Relaxed crystal structures

TiSiOF6 (R3m), relaxed in r2SCAN+rVV10:
{"group": "R3m", "cell": {"a": 7.85, "c": 7.207}, "sites": [["Ti", "3a", 0, 0, 0], ["Si", "3a", 0, 0, 0.4697], ["O", "3a", 0, 0, 0.249], ["F", "9b", 0.1184, 0.8816, 0.9032], ["F", "9b", 0.2265, 0.7735, 0.2191]]}

TiSiOF6 (P21), relaxed in r2SCAN+rVV10:
{"group": "P2_1", "cell": {"a": 7.453, "b": 4.952, "c": 12.688, "beta": 91.54}, "sites": [["Ti", "2a", -0.006, 0.9815, 0.1157], ["Ti", "2a", 0.4943, -0.013, 0.1154], ["F", "2a", 0.043, 0.2903, 0.027], ["F", "2a", 0.5431, 0.6819, 0.0246], ["F", "2a", 0.2412, -0.1274, 0.1008], ["F", "2a", 0.742, 0.0976, 0.0996], ["F", "2a", -0.0816, 0.6683, 0.1639], ["F", "2a", 0.42, 0.2907, 0.172], ["O", "2a", 0.03, 0.1447, 0.2389], ["O", "2a", 0.5401, 0.8121, 0.2354], ["Si", "2a", 0.0088, 0.3308, 0.3425], ["Si", "2a", 0.5262, 0.8282, 0.3621], ["F", "2a", 0.0423, 1.1646, 0.4456], ["F", "2a", 0.1431, 0.5733, 0.3395], ["F", "2a", 0.8126, 0.4436, 0.343], ["F", "2a", 0.489, 0.5449, 0.4105], ["F", "2a", 0.7051, 0.9462, 0.4099], ["F", "2a", 0.3678, 1.0228, 0.3877]]}

TiSiOF6 (P21/c), relaxed in r2SCAN+rVV10:
{"group": "P2_1/a", "cell": {"a": 7.418, "b": 4.93, "c": 12.538, "beta": 84.98}, "sites": [["Ti", "4e", 0.2156, 0.7568, 0.1172], ["F", "4e", 0.2875, 0.4463, 0.0255], ["F", "4e", 0.47, 0.8658, 0.1025], ["F", "4e", 0.1318, 0.0621, 0.172], ["F", "4e", 0.2465, 0.5798, 0.2341], ["Si", "4e", 0.2376, 0.0574, 0.4306], ["O", "4e", 0.2029, 0.3563, 0.4781], ["F", "4e", 0.0571, -0.0484, 0.3883], ["F", "4e", 0.3856, 1.062, 0.3336]]}

TiF4 (P21/c), relaxed in r2SCAN+rVV10:
{"group": "P2_1/a", "cell": {"a": 7.339, "b": 4.82, "c": 7.192, "beta": 76.63}, "sites": [["Ti", "4e", 0.1842, 0.7589, 0.2109], ["F", "4e", 0.2864, 0.4458, 0.0456], ["F", "4e", 0.4424, 0.8786, 0.1845], ["F", "4e", 0.0793, 0.0679, 0.3075], ["F", "4e", 0.1875, 0.5785, 0.4192]]}

TiSiOF6 (P21), relaxed in r2SCAN+rVV10:
{"group": "P2_1", "cell": {"a": 7.465, "b": 4.999, "c": 25.429, "beta": 91.48}, "sites": [["Ti", "2a", -0.0091, 0.985, 0.0459], ["Ti", "2a", 0.4909, 0.9819, 0.046], ["O", "2a", 0.0516, 0.2874, 0.0113], ["O", "2a", 0.5514, 0.6785, 0.0113], ["F", "2a", 0.2425, 0.8785, 0.0541], ["F", "2a", 0.7424, 0.0888, 0.0537], ["F", "2a", 0.942, 0.6782, 0.0921], ["F", "2a", 0.4455, 0.2935, 0.0911], ["F", "2a", 0.029, 0.181, 0.115], ["F", "2a", 0.5313, 0.7841, 0.1154], ["Ti", "2a", 0.4804, 0.4818, 0.1612], ["Ti", "2a", -0.0186, 0.4829, 0.161], ["F", "2a", 0.7286, 0.3746, 0.1545], ["F", "2a", 0.2292, 0.5927, 0.1525], ["F", "2a", 0.4085, 0.1705, 0.1856], ["F", "2a", 0.9132, 0.7841, 0.1903], ["O", "2a", 0.5141, 0.6508, 0.2222], ["O", "2a", 0.0298, 0.3054, 0.2205], ["Si", "2a", 0.51, 0.8468, 0.2728], ["Si", "2a", 0.0232, 0.3491, 0.2834], ["F", "2a", 0.5489, 0.6902, 0.3249], ["F", "2a", 0.6529, 0.0734, 0.2666], ["F", "2a", 0.3195, 0.9751, 0.2768], ["F", "2a", 0.9902, 0.0829, 0.3138], ["F", "2a", 0.2047, 0.4761, 0.303], ["F", "2a", 0.8662, 0.5479, 0.2937], ["Si", "2a", 0.0165, 0.8367, 0.4265], ["F", "2a", 0.1774, 0.0202, 0.412], ["F", "2a", 0.8394, -0.001, 0.4181], ["F", "2a", 0.0113, 0.583, 0.3908], ["F", "2a", 0.0385, 0.7487, 0.4852], ["Si", "2a", 0.5153, 0.3307, 0.4263], ["F", "2a", 0.6882, 0.5006, 0.4364], ["F", "2a", 0.3503, 0.5219, 0.4289], ["F", "2a", 0.5186, 0.1953, 0.3711], ["F", "2a", 0.5028, 0.1095, 0.4695]]}

TiSiOF6 (P21/c), relaxed in r2SCAN+rVV10:
{"group": "P2_1/a", "cell": {"a": 7.426, "b": 4.934, "c": 24.931, "beta": 84.97}, "sites": [["Ti", "4e", 0.289, 0.758, 0.1988], ["Ti", "4e", 0.8572, 0.2411, 0.081], ["F", "4e", 0.3606, 0.4476, 0.1526], ["F", "4e", 0.7865, 0.5523, 0.1272], ["F", "4e", 0.5438, 0.8648, 0.1915], ["F", "4e", 0.6028, 0.1355, 0.0885], ["F", "4e", 0.2057, 0.063, 0.2265], ["F", "4e", 0.9416, 0.9369, 0.0532], ["F", "4e", 0.3198, 0.5804, 0.2576], ["F", "4e", 0.8269, 0.4209, 0.0225], ["Si", "4e", 0.3104, 0.0562, 0.3565], ["Si", "4e", 0.8362, 0.9443, 0.4263], ["O", "4e", 0.2756, 0.3548, 0.3805], ["O", "4e", 0.8697, 0.6454, 0.4024], ["F", "4e", 0.1303, 0.9509, 0.3351], ["F", "4e", 0.0178, 0.0499, 0.4467], ["F", "4e", 0.4588, 0.0617, 0.3079], ["F", "4e", 0.6899, 0.9395, 0.4755]]}

TiSiOF6 (P1), relaxed in r2SCAN+rVV10:
{"group": "P1", "cell": {"a": 7.466, "b": 4.936, "c": 24.999, "alpha": 90.41, "beta": 81.98, "gamma": 89.94}, "sites": [["Ti", "1a", 0.967, 0.987, 0.0588], ["Ti", "1a", 0.4686, 0.9748, 0.0573], ["Ti", "1a", 0.0496, 0.4777, 0.9397], ["Ti", "1a", 0.55, 0.4772, 0.9388], ["Ti", "1a", 0.8639, 0.9613, 0.7765], ["Ti", "1a", 0.3635, 0.9788, 0.777], ["Ti", "1a", 0.949, 0.4586, 0.6578], ["Ti", "1a", 0.4488, 0.4729, 0.6585], ["Si", "1a", 0.946, 0.361, 0.1738], ["Si", "1a", 0.9066, 0.018, 0.2813], ["Si", "1a", 0.8594, 0.3717, 0.3883], ["Si", "1a", 0.8191, 0.0243, 0.4953], ["Si", "1a", 0.4466, 0.8843, 0.1818], ["Si", "1a", 0.4047, 0.5202, 0.2838], ["Si", "1a", 0.3615, 0.8767, 0.3895], ["Si", "1a", 0.3154, 0.5234, 0.4952], ["O", "1a", 0.9626, 0.1577, 0.122], ["O", "1a", 0.9378, 0.209, 0.23], ["O", "1a", 0.895, 0.1752, 0.3373], ["O", "1a", 0.8395, 0.2182, 0.4444], ["O", "1a", 0.4801, 0.7963, 0.1188], ["O", "1a", 0.4213, 0.6464, 0.2247], ["O", "1a", 0.3724, 0.7375, 0.3315], ["O", "1a", 0.3326, 0.6702, 0.4384], ["F", "1a", 0.0438, 0.2892, 0.0123], ["F", "1a", 0.542, 0.6676, 0.0111], ["F", "1a", 0.2187, 0.8738, 0.0513], ["F", "1a", 0.7206, 0.0896, 0.0493], ["F", "1a", 0.8855, 0.6685, 0.082], ["F", "1a", 0.386, 0.283, 0.0868], ["F", "1a", 0.977, 0.7906, 0.9853], ["F", "1a", 0.473, 0.1716, 0.9857], ["F", "1a", 0.7962, 0.3669, 0.9472], ["F", "1a", 0.2969, 0.5889, 0.9467], ["F", "1a", 0.1369, 0.1702, 0.9122], ["F", "1a", 0.6366, 0.7826, 0.9114], ["F", "1a", 0.0314, 0.6519, 0.8806], ["F", "1a", 0.5324, 0.2949, 0.8801], ["F", "1a", 0.941, 0.2679, 0.729], ["F", "1a", 0.4412, 0.6679, 0.7294], ["F", "1a", 0.1199, 0.859, 0.7693], ["F", "1a", 0.6194, 0.0802, 0.7695], ["F", "1a", 0.7782, 0.658, 0.805], ["F", "1a", 0.2768, 0.2834, 0.8056], ["F", "1a", 0.8845, 0.1469, 0.8347], ["F", "1a", 0.3844, 0.7961, 0.835], ["F", "1a", 0.8723, 0.7698, 0.7051], ["F", "1a", 0.3734, 0.1648, 0.7058], ["F", "1a", 0.6939, 0.3538, 0.6655], ["F", "1a", 0.1932, 0.5786, 0.6659], ["F", "1a", 0.0375, 0.1596, 0.6272], ["F", "1a", 0.5378, 0.7674, 0.6271], ["F", "1a", 0.9272, 0.6464, 0.6006], ["F", "1a", 0.4199, 0.2779, 0.6022], ["F", "1a", 0.1107, 0.5624, 0.1658], ["F", "1a", 0.7729, 0.5454, 0.1779], ["F", "1a", 0.0627, 0.8009, 0.2773], ["F", "1a", 0.7315, 0.8419, 0.2806], ["F", "1a", 0.0168, 0.5851, 0.3866], ["F", "1a", 0.6873, 0.5511, 0.385], ["F", "1a", 0.9952, 0.8516, 0.4953], ["F", "1a", 0.6638, 0.8133, 0.4919], ["F", "1a", 0.779, 0.187, 0.5494], ["F", "1a", 0.6101, 0.0701, 0.1916], ["F", "1a", 0.2753, 0.0733, 0.1899], ["F", "1a", 0.5776, 0.3458, 0.289], ["F", "1a", 0.2463, 0.3082, 0.2901], ["F", "1a", 0.5368, 0.05, 0.3916], ["F", "1a", 0.204, 0.0918, 0.3964], ["F", "1a", 0.476, 0.3177, 0.494], ["F", "1a", 0.1386, 0.3495, 0.5053], ["F", "1a", 0.3134, 0.7272, 0.5434]]}

TiSiOF6 (R3c), relaxed in r2SCAN+rVV10:
{"group": "R3c", "cell": {"a": 18.55, "c": 7.705}, "sites": [["Ti", "18b", 0.0757, 0.1397, 0], ["F", "18b", 0.0915, 0.0417, -0.0019], ["F", "18b", 0.052, 0.1279, 0.2489], ["F", "18b", 0.0464, 0.2146, -0.0339], ["O", "18b", 0.1851, 0.204, 0.0399], ["Si", "18b", 0.2633, 0.2112, 0.1473], ["F", "18b", 0.2311, 0.0979, 0.7692], ["F", "18b", 0.3051, 0.2929, 0.2578], ["F", "18b", 0.3312, 0.2114, 0.0276]]}

TiSiOF6 (Cc), relaxed in r2SCAN+rVV10:
{"group": "Ia", "cell": {"a": 5.341, "b": 5.229, "c": 16.779, "beta": 90.35}, "sites": [["Ti", "4a", 0.025, 0.2515, 0], ["F", "4a", -0.0121, 0.1344, 0.0982], ["F", "4a", -0.0449, 0.3557, 0.9019], ["F", "4a", 0.2251, 0.5314, 0.0272], ["F", "4a", 0.2989, 0.0483, 0.9734], ["Si", "4a", -0.0218, 0.8341, 0.2486], ["O", "4a", 0.7244, -0.006, 0.2491], ["F", "4a", -0.0162, 0.6503, 0.3229], ["F", "4a", -0.0206, 0.6521, 0.1738]]}

TiSiOF6 (P21/c), relaxed in r2SCAN+rVV10:
{"group": "P2_1/a", "cell": {"a": 7.418, "b": 4.8, "c": 11.824, "beta": 83.56}, "sites": [["Ti", "4e", 0.2182, 0.7369, 0.1022], ["O", "4e", 0.3034, 0.4357, 0.0235], ["F", "4e", 0.4643, 0.8615, 0.118], ["F", "4e", 0.1505, 0.0698, 0.1988], ["F", "4e", 0.2216, 0.5163, 0.2497], ["Si", "4e", 0.1871, 0.2237, 0.3364], ["F", "4e", 0.3955, 0.1187, 0.3193], ["F", "4e", 0.0733, 0.9662, 0.388], ["F", "4e", 0.1753, 0.4166, 0.4445]]}

TiSiOF6 (P-1), relaxed in r2SCAN+rVV10:
{"group": "P-1", "cell": {"a": 7.473, "b": 5.048, "c": 27.879, "alpha": 96.4, "beta": 85.74, "gamma": 89.97}, "sites": [["Ti", "2i", 0.3025, 0.8677, 0.177], ["Ti", "2i", 0.803, 0.8519, 0.1788], ["Ti", "2i", 0.8609, 0.2856, 0.0732], ["Ti", "2i", 0.3612, 0.3041, 0.0722], ["F", "2i", 0.3672, 0.534, 0.1361], ["F", "2i", 0.8636, 0.133, 0.1366], ["F", "2i", 0.7968, 0.6162, 0.1154], ["F", "2i", 0.2998, 1.0185, 0.1132], ["F", "2i", 0.5567, 0.9562, 0.1718], ["F", "2i", 0.0572, 0.7523, 0.1703], ["F", "2i", 0.6066, 0.1951, 0.0793], ["F", "2i", 0.1071, 0.4024, 0.0799], ["F", "2i", 0.2306, 0.1852, 0.202], ["F", "2i", 0.7295, 0.5749, 0.2068], ["F", "2i", 0.9388, 0.9718, 0.0474], ["F", "2i", 0.438, 0.587, 0.0467], ["F", "2i", 0.3243, 0.723, 0.2303], ["F", "2i", 0.8392, 1.0661, 0.23], ["F", "2i", 0.8308, 0.4353, 0.0211], ["F", "2i", 0.3299, 0.0935, 0.0198], ["Si", "2i", 0.7843, 0.1891, 0.4218], ["Si", "2i", 0.7432, 0.7306, 0.4855], ["O", "2i", 0.7936, 0.0047, 0.4646], ["O", "2i", 0.7429, 0.4917, 0.4429], ["F", "2i", 0.9646, 0.1734, 0.389], ["F", "2i", 0.637, 0.0855, 0.3871], ["F", "2i", 0.8802, 0.6775, 0.5236], ["F", "2i", 0.5565, 0.7543, 0.5154], ["Si", "2i", 0.2737, 0.6673, 0.3868], ["Si", "2i", 0.3167, 0.1345, 0.3241], ["O", "2i", 0.3127, 0.8497, 0.3442], ["O", "2i", 0.3269, 0.3661, 0.3681], ["F", "2i", 0.3829, 0.7591, 0.4318], ["F", "2i", 0.0711, 0.6913, 0.4063], ["F", "2i", 0.4839, 0.149, 0.2871], ["F", "2i", 0.1444, 0.1731, 0.2968]]}

TiSiOF6 (P-1), relaxed in r2SCAN+rVV10:
{"group": "P-1", "cell": {"a": 7.311, "b": 4.774, "c": 14.334, "alpha": 80.89, "beta": 107.23, "gamma": 90.14}, "sites": [["Ti", "2i", 0.2927, 0.7114, 0.1068], ["Ti", "2i", 0.7955, 0.6853, 0.1121], ["F", "2i", 0.3114, 0.4372, 0.0218], ["F", "2i", 0.814, 0.0413, 0.0254], ["F", "2i", 0.5401, 0.8388, 0.096], ["F", "2i", 0.0392, 0.5702, 0.0963], ["F", "2i", 0.2383, 0.9951, 0.1588], ["F", "2i", 0.7379, 0.351, 0.1616], ["F", "2i", 0.4078, 0.4792, 0.2153], ["F", "2i", 0.9124, 0.8083, 0.2206], ["Si", "2i", 0.7298, 0.6927, 0.5935], ["Si", "2i", 0.3277, 0.9157, 0.6005], ["O", "2i", 0.5149, 0.7686, 0.5897], ["O", "2i", 0.2252, 1.1435, 0.5034], ["F", "2i", 0.8766, -0.2408, 0.6905], ["F", "2i", 0.7491, 0.3626, 0.5955], ["F", "2i", 0.3817, 1.0723, 0.6926], ["F", "2i", 0.1847, 0.6803, 0.6155]]}

TiSiOF6 (P21), relaxed in r2SCAN+rVV10:
{"group": "P2_1", "cell": {"a": 4.635, "b": 4.643, "c": 20.743, "beta": 90.28}, "sites": [["Ti", "2a", 0.2489, -0.0007, 0.092], ["Ti", "2a", 0.25, 0.0001, 0.8169], ["Si", "2a", 0.2425, 0.9977, 0.579], ["Si", "2a", 0.4308, 0.8212, 0.3091], ["O", "2a", 0.4346, 0.1867, 0.627], ["O", "2a", 0.443, 0.1922, 0.7571], ["F", "2a", 0.0354, 0.783, 0.1654], ["F", "2a", 0.0323, 0.7887, 0.615], ["F", "2a", 0.0317, 0.7828, 0.8911], ["F", "2a", 0.0352, 0.7893, 0.7659], ["F", "2a", 0.0469, 0.7951, 0.038], ["F", "2a", 0.0543, 0.2042, 0.5366], ["F", "2a", 0.0952, 0.7746, 0.3098], ["F", "2a", 0.4465, 0.8097, 0.5365], ["F", "2a", 0.4546, 0.1969, 0.038], ["F", "2a", 0.4693, 0.2118, 0.1654], ["F", "2a", 0.4673, 0.2132, 0.8894], ["F", "2a", 0.4812, 0.1557, 0.3098]]}

TiF4 (P-421m), relaxed in r2SCAN+rVV10:
{"group": "P-42_1m", "cell": {"a": 4.613, "c": 5.732}, "sites": [["Ti", "2c", 0, 0.5, 0.1654], ["F", "4e", 0.2035, 0.7035, 0.3608], ["F", "4e", 0.2155, 0.7155, 0.8987]]}
